Relaxed structures: GaAs0.25Sb0.75/In0.1875Al0.5Ga0.3125As0.3125Sb0.6875 on InP(001)

Each layer is strained to the substrate's lattice, and an alloy is one quasirandom cell.

Bulk In0.1875Al0.5Ga0.3125As0.3125Sb0.6875, strained in its (001) plane (8 Al, 5 As, 5 Ga, 3 In and 11 Sb atoms), relaxed in r2SCAN+rVV10:
32
Lattice="8.3226 0 0 0 8.3226 0 0 0 12.4869" pbc="T T T"
Al 4.161 4.164 0.58
Al 4.076 0.002 0.681
Al 8.315 4.049 0.661
In 0.093 0.083 0.778
Sb 2.097 4.149 2.228
Sb 6.22 4.141 2.208
As 2.207 0.004 2.319
Sb 6.14 0.013 2.327
Al 2.11 1.987 3.774
Al 6.241 6.197 3.829
Ga 2.093 6.312 3.765
Al 6.229 2.121 3.864
Sb 0.023 2.12 5.408
Sb 4.147 2.134 5.406
Sb 0.018 6.208 5.397
Sb 4.15 6.201 5.396
Ga 0.025 4.17 7.048
Al 4.144 4.158 7.019
In 4.249 0.018 7.147
In 8.219 8.321 7.185
Sb 2.107 4.145 8.649
Sb 6.222 4.154 8.627
Sb 2.093 0.017 8.835
As 6.211 0.029 8.859
Ga 6.135 6.3 10.187
Al 6.214 2.032 10.281
Ga 2.089 2.129 10.331
Ga 2.19 6.195 10.257
As 8.311 2.14 11.64
Sb 8.314 6.176 11.647
As 4.152 2.068 11.731
As 4.166 6.259 11.723

A superlattice of the two layers (14 Al, 12 As, 30 Ga, 4 In and 36 Sb atoms), relaxed in r2SCAN:
96
Lattice="8.3226 0 0 0 8.3226 0 0 0 37.0055" pbc="T T T"
Ga 0.052 4.169 0.617
Ga 4.128 4.153 0.748
Ga 4.056 0.006 0.849
Ga 0.111 8.316 0.767
Sb 6.293 4.149 2.208
As 2.051 0.014 2.29
Sb 6.275 0 2.261
Sb 2.043 4.159 2.283
Ga 2.067 6.342 3.731
Ga 1.989 1.997 3.776
Ga 6.357 2.085 3.822
Ga 6.257 6.225 3.785
As 0.019 2.065 5.276
Sb 4.162 2.07 5.259
Sb 0.013 6.251 5.336
Sb 4.15 6.254 5.318
Ga 8.321 0.12 6.78
Ga 0.013 4.036 6.768
Ga 4.147 4.13 6.844
Ga 4.168 0.033 6.863
Sb 2.061 0.062 8.383
Sb 6.266 0.064 8.385
Sb 2.061 4.097 8.389
Sb 6.258 4.108 8.387
Ga 2.06 6.242 9.846
Ga 6.26 6.261 9.867
Ga 2.077 2.079 10.051
Ga 6.242 2.069 10.058
As 0.007 2.07 11.436
As 4.149 2.059 11.42
Sb 0.009 6.257 11.433
Sb 4.149 6.264 11.411
Ga 4.169 4.049 12.835
Ga 0.075 0.104 12.923
Ga 4.074 0.116 12.936
Ga 8.307 4.063 12.862
As 2.064 0.082 14.384
Sb 6.245 0.07 14.426
Sb 2.088 4.127 14.382
Sb 6.227 4.105 14.444
Ga 2.096 6.36 15.761
Ga 2.024 2.013 15.931
Ga 6.207 6.265 15.912
Ga 6.31 2.07 16.093
As 0.058 2.106 17.417
Sb 0.043 6.209 17.352
Sb 4.108 2.028 17.537
Sb 4.098 6.308 17.46
Al 0.063 4.069 18.869
Al 4.102 4.187 19.006
In 0.086 0.06 19.057
Al 4.042 8.308 19.191
Sb 6.284 4.154 20.461
Sb 2.039 4.156 20.613
Sb 6.188 0.003 20.696
As 2.124 8.313 20.719
Al 2.069 1.988 22.14
Al 6.26 2.155 22.167
Al 6.271 6.165 22.157
Ga 2.061 6.307 22.155
Sb 4.161 2.142 23.699
Sb 4.166 6.19 23.713
Sb 0.003 2.127 23.774
Sb 0.001 6.199 23.776
Al 4.148 4.149 25.337
Ga 0.02 4.165 25.407
In 4.252 0.023 25.452
In 8.205 0.001 25.537
Sb 2.115 4.14 26.972
Sb 6.213 4.148 26.957
Sb 2.1 0.015 27.16
As 6.194 0.029 27.189
Ga 6.132 6.295 28.505
Al 6.215 2.032 28.602
Ga 2.191 6.185 28.58
Ga 2.092 2.133 28.655
As 4.163 2.076 30.042
As 8.306 2.148 29.963
As 4.174 6.244 30.033
Sb 8.307 6.161 29.966
Al 4.192 4.16 31.39
Al 4.08 8.321 31.437
Al 8.288 4.046 31.491
In 0.094 0.079 31.565
Sb 2.112 4.148 32.994
Sb 6.123 0.011 33.083
Sb 6.209 4.136 33.089
As 2.229 8.322 33.062
Al 2.146 1.98 34.507
Ga 2.137 6.311 34.504
Al 6.222 6.254 34.65
Al 6.203 2.056 34.691
Sb 0.069 2.03 36.128
Sb 0.07 6.292 36.114
Sb 4.109 2.052 36.242
Sb 4.122 6.266 36.226
